Relaxed crystal structures

Pr3Mg (I4/mmm), relaxed in r2SCAN:
{"group": "I4/mmm", "cell": {"a": 5.024, "c": 10.303}, "sites": [["Pr", "2a", 0, 0, 0], ["Pr", "4d", 0, 0.5, 0.25], ["Mg", "2b", 0, 0, 0.5]]}

Pr24Mg7Bi (P4/mmm), relaxed in r2SCAN:
{"group": "P4/mmm", "cell": {"a": 10.032, "c": 10.332}, "sites": [["Pr", "1a", 0, 0, 0], ["Pr", "1c", 0.5, 0.5, 0], ["Pr", "2f", 0, 0.5, 0], ["Pr", "4k", 0.2506, 0.2506, 0.5], ["Pr", "8s", 0.2507, 0, 0.2492], ["Pr", "8t", 0.2518, 0.5, 0.2513], ["Mg", "1b", 0, 0, 0.5], ["Mg", "2e", 0, 0.5, 0.5], ["Mg", "4j", 0.2503, 0.2503, 0], ["Bi", "1d", 0.5, 0.5, 0.5]]}

Pr24Mg7Ti (P4/mmm), relaxed in r2SCAN:
{"group": "P4/mmm", "cell": {"a": 10.035, "c": 10.302}, "sites": [["Pr", "1a", 0, 0, 0], ["Pr", "1c", 0.5, 0.5, 0], ["Pr", "2f", 0, 0.5, 0], ["Pr", "4k", 0.2593, 0.2593, 0.5], ["Pr", "8s", 0.2464, 0, 0.2504], ["Pr", "8t", 0.2506, 0.5, 0.2525], ["Mg", "1b", 0, 0, 0.5], ["Mg", "2e", 0, 0.5, 0.5], ["Mg", "4j", 0.2498, 0.2498, 0], ["Ti", "1d", 0.5, 0.5, 0.5]]}

Pr24Mg7Ga (P4/mmm), no spin, relaxed in r2SCAN:
{"group": "P4/mmm", "cell": {"a": 9.974, "c": 10.325}, "sites": [["Pr", "1a", 0, 0, 0], ["Pr", "1c", 0.5, 0.5, 0], ["Pr", "2f", 0, 0.5, 0], ["Pr", "4k", 0.2604, 0.2604, 0.5], ["Pr", "8s", 0.2485, 0, 0.25], ["Pr", "8t", 0.253, 0.5, 0.254], ["Mg", "1b", 0, 0, 0.5], ["Mg", "2e", 0, 0.5, 0.5], ["Mg", "4j", 0.2504, 0.2504, 0], ["Ga", "1d", 0.5, 0.5, 0.5]]}

Pr24Mg7Mo (P4/mmm), relaxed in r2SCAN:
{"group": "P4/mmm", "cell": {"a": 9.993, "c": 10.333}, "sites": [["Pr", "1a", 0, 0, 0], ["Pr", "1c", 0.5, 0.5, 0], ["Pr", "2f", 0, 0.5, 0], ["Pr", "4k", 0.2733, 0.2733, 0.5], ["Pr", "8s", 0.2453, 0, 0.2544], ["Pr", "8t", 0.25, 0.5, 0.2484], ["Mg", "1b", 0, 0, 0.5], ["Mg", "2e", 0, 0.5, 0.5], ["Mg", "4j", 0.249, 0.249, 0], ["Mo", "1d", 0.5, 0.5, 0.5]]}

Pr24Mg7Mo (P4/mmm), relaxed in PBEsol:
{"group": "P4/mmm", "cell": {"a": 9.811, "c": 10.125}, "sites": [["Pr", "1a", 0, 0, 0], ["Pr", "1c", 0.5, 0.5, 0], ["Pr", "2f", 0, 0.5, 0], ["Pr", "4k", 0.2707, 0.2707, 0.5], ["Pr", "8s", 0.2462, 0, 0.2519], ["Pr", "8t", 0.2525, 0.5, 0.2522], ["Mg", "1b", 0, 0, 0.5], ["Mg", "2e", 0, 0.5, 0.5], ["Mg", "4j", 0.2504, 0.2504, 0], ["Mo", "1d", 0.5, 0.5, 0.5]]}

Pr24Mg7Pd (P4/mmm), no spin, relaxed in r2SCAN:
{"group": "P4/mmm", "cell": {"a": 9.911, "c": 10.434}, "sites": [["Pr", "1a", 0, 0, 0], ["Pr", "1c", 0.5, 0.5, 0], ["Pr", "2f", 0, 0.5, 0], ["Pr", "4k", 0.2769, 0.2769, 0.5], ["Pr", "8s", 0.2464, 0, 0.2571], ["Pr", "8t", 0.2493, 0.5, 0.2424], ["Mg", "1b", 0, 0, 0.5], ["Mg", "2e", 0, 0.5, 0.5], ["Mg", "4j", 0.2476, 0.2476, 0], ["Pd", "1d", 0.5, 0.5, 0.5]]}

Pr24Mg7In (P4/mmm), relaxed in r2SCAN:
{"group": "P4/mmm", "cell": {"a": 10.009, "c": 10.352}, "sites": [["Pr", "1a", 0, 0, 0], ["Pr", "1c", 0.5, 0.5, 0], ["Pr", "2f", 0, 0.5, 0], ["Pr", "4k", 0.2523, 0.2523, 0.5], ["Pr", "8s", 0.2502, 0, 0.2492], ["Pr", "8t", 0.2525, 0.5, 0.2522], ["Mg", "1b", 0, 0, 0.5], ["Mg", "2e", 0, 0.5, 0.5], ["Mg", "4j", 0.2506, 0.2506, 0], ["In", "1d", 0.5, 0.5, 0.5]]}

Pr24Mg7Hf (P4/mmm), relaxed in r2SCAN:
{"group": "P4/mmm", "cell": {"a": 10.069, "c": 10.267}, "sites": [["Pr", "1a", 0, 0, 0], ["Pr", "1c", 0.5, 0.5, 0], ["Pr", "2f", 0, 0.5, 0], ["Pr", "4k", 0.2584, 0.2584, 0.5], ["Pr", "8s", 0.2464, 0, 0.2492], ["Pr", "8t", 0.2505, 0.5, 0.2545], ["Mg", "1b", 0, 0, 0.5], ["Mg", "2e", 0, 0.5, 0.5], ["Mg", "4j", 0.2497, 0.2497, 0], ["Hf", "1d", 0.5, 0.5, 0.5]]}

Pr24Mg7Al (P4/mmm), relaxed in r2SCAN:
{"group": "P4/mmm", "cell": {"a": 9.99, "c": 10.321}, "sites": [["Pr", "1a", 0, 0, 0], ["Pr", "1c", 0.5, 0.5, 0], ["Pr", "2f", 0, 0.5, 0], ["Pr", "4k", 0.2569, 0.2569, 0.5], ["Pr", "8s", 0.2496, 0, 0.249], ["Pr", "8t", 0.2539, 0.5, 0.2545], ["Mg", "1b", 0, 0, 0.5], ["Mg", "2e", 0, 0.5, 0.5], ["Mg", "4j", 0.2508, 0.2508, 0], ["Al", "1d", 0.5, 0.5, 0.5]]}

Pr24Mg7Nb (P4/mmm), relaxed in r2SCAN:
{"group": "P4/mmm", "cell": {"a": 10.033, "c": 10.267}, "sites": [["Pr", "1a", 0, 0, 0], ["Pr", "1c", 0.5, 0.5, 0], ["Pr", "2f", 0, 0.5, 0], ["Pr", "4k", 0.2656, 0.2656, 0.5], ["Pr", "8s", 0.2449, 0, 0.251], ["Pr", "8t", 0.2512, 0.5, 0.2543], ["Mg", "1b", 0, 0, 0.5], ["Mg", "2e", 0, 0.5, 0.5], ["Mg", "4j", 0.2499, 0.2499, 0], ["Nb", "1d", 0.5, 0.5, 0.5]]}

Pr24Mg7Pt (P4/mmm), relaxed in r2SCAN:
{"group": "P4/mmm", "cell": {"a": 9.897, "c": 10.446}, "sites": [["Pr", "1a", 0, 0, 0], ["Pr", "1c", 0.5, 0.5, 0], ["Pr", "2f", 0, 0.5, 0], ["Pr", "4k", 0.2811, 0.2811, 0.5], ["Pr", "8s", 0.2466, 0, 0.2579], ["Pr", "8t", 0.2504, 0.5, 0.2422], ["Mg", "1b", 0, 0, 0.5], ["Mg", "2e", 0, 0.5, 0.5], ["Mg", "4j", 0.2475, 0.2475, 0], ["Pt", "1d", 0.5, 0.5, 0.5]]}

Pr24Mg7Ir (P4/mmm), relaxed in r2SCAN:
{"group": "P4/mmm", "cell": {"a": 9.862, "c": 10.538}, "sites": [["Pr", "1a", 0, 0, 0], ["Pr", "1c", 0.5, 0.5, 0], ["Pr", "2f", 0, 0.5, 0], ["Pr", "4k", 0.2898, 0.2898, 0.5], ["Pr", "8s", 0.2461, 0, 0.2599], ["Pr", "8t", 0.25, 0.5, 0.2376], ["Mg", "1b", 0, 0, 0.5], ["Mg", "2e", 0, 0.5, 0.5], ["Mg", "4j", 0.2462, 0.2462, 0], ["Ir", "1d", 0.5, 0.5, 0.5]]}
